Relaxed point defects in Cu3TaTe4 (P-43m)

Each is one defect in a periodic cell, named by the atoms that it adds and removes. Nearby atoms may have rearranged, and its site needn't be the most stable one. Unless it was free, the lattice is the bulk crystal's, which may come from another functional.

One Cu vacancy (Cu35Ta12Te48, charge -1), relaxed in r2SCAN+rVV10:
95
Lattice="5.9022 11.8043 5.9022 5.9022 5.9022 -11.8043 -5.9022 11.8043 -5.9022" pbc="T T T"
Cu -0.004 17.741 -14.775
Te 1.524 16.191 -13.359
Te 4.364 25.147 -13.336
Cu 5.879 8.843 -11.793
Ta 0.006 11.805 -11.794
Cu 2.951 11.828 -11.816
Cu 0.001 14.769 -11.822
Ta -0.002 17.705 -11.809
Cu 2.961 17.698 -11.816
Cu 2.945 23.612 -11.821
Ta 5.895 23.617 -11.804
Te 4.356 10.286 -10.277
Te 1.532 13.358 -10.283
Te -1.532 16.172 -10.274
Te 4.375 16.169 -10.279
Te 1.541 19.223 -10.272
Te 4.361 22.082 -10.278
Te 7.423 25.151 -10.28
Cu 5.914 11.791 -8.855
Cu 0.01 17.693 -8.85
Cu 5.889 17.719 -8.859
Cu 5.911 23.6 -8.851
Cu 0.002 11.852 -8.837
Te 1.54 10.273 -7.455
Te 4.374 7.446 -7.426
Te 7.438 10.257 -7.44
Te -1.554 13.301 -7.377
Te 4.377 13.324 -7.438
Te 1.545 16.175 -7.431
Te 7.426 16.187 -7.437
Te 10.255 19.236 -7.44
Te 4.375 19.256 -7.425
Te 1.525 22.087 -7.433
Te 7.436 22.074 -7.424
Te 4.372 25.13 -7.427
Ta 0.007 5.908 -5.899
Cu 2.954 5.912 -5.905
Cu 5.92 8.844 -5.895
Cu 0.006 8.884 -5.89
Ta 0.012 11.807 -5.902
Cu 2.96 11.793 -5.904
Ta 5.91 11.795 -5.907
Cu 0.021 14.733 -5.915
Cu 5.889 14.765 -5.914
Ta 0.009 17.701 -5.9
Cu 2.943 17.729 -5.905
Ta 5.899 17.712 -5.898
Cu 8.853 17.702 -5.888
Ta 11.796 17.705 -5.898
Cu -0.017 20.667 -5.911
Cu 5.904 20.662 -5.878
Cu 2.952 23.602 -5.883
Te 1.536 7.444 -4.373
Te -1.555 10.324 -4.421
Te 4.379 10.267 -4.373
Te -4.358 13.304 -4.425
Te 1.556 13.338 -4.359
Te 7.428 13.344 -4.382
Te -1.518 16.156 -4.382
Te 4.36 16.184 -4.375
Te 10.262 16.168 -4.35
Te 7.429 19.231 -4.357
Te 1.516 19.258 -4.367
Te 4.382 22.093 -4.344
Cu 0.007 5.913 -2.955
Cu 0.021 11.772 -2.969
Cu 5.895 11.818 -2.956
Cu -0.018 17.716 -2.957
Cu 5.894 17.701 -2.938
Te -1.519 13.315 -1.553
Te 1.517 4.358 -1.528
Te -1.52 7.45 -1.538
Te 4.373 7.42 -1.531
Te 1.544 10.262 -1.53
Te 4.376 13.351 -1.524
Te 1.522 16.187 -1.536
Te 7.438 16.174 -1.526
Te 4.378 19.251 -1.513
Te 1.558 22.12 -1.47
Ta -0.004 5.899 -0.004
Cu 2.958 5.88 0
Cu 0.019 8.846 0.005
Ta 0.007 11.797 -0.009
Cu 2.947 11.814 -0.01
Ta 5.897 11.807 0.009
Cu -0.017 14.761 -0.016
Cu 5.92 14.751 0.015
Cu 2.953 17.708 0.006
Cu -0.01 20.677 -0.009
Te 1.542 7.419 1.53
Te 4.355 10.277 1.526
Te 1.521 13.346 1.522
Te 4.377 16.179 1.533
Te 7.426 13.317 1.558
Cu 5.895 11.769 2.978
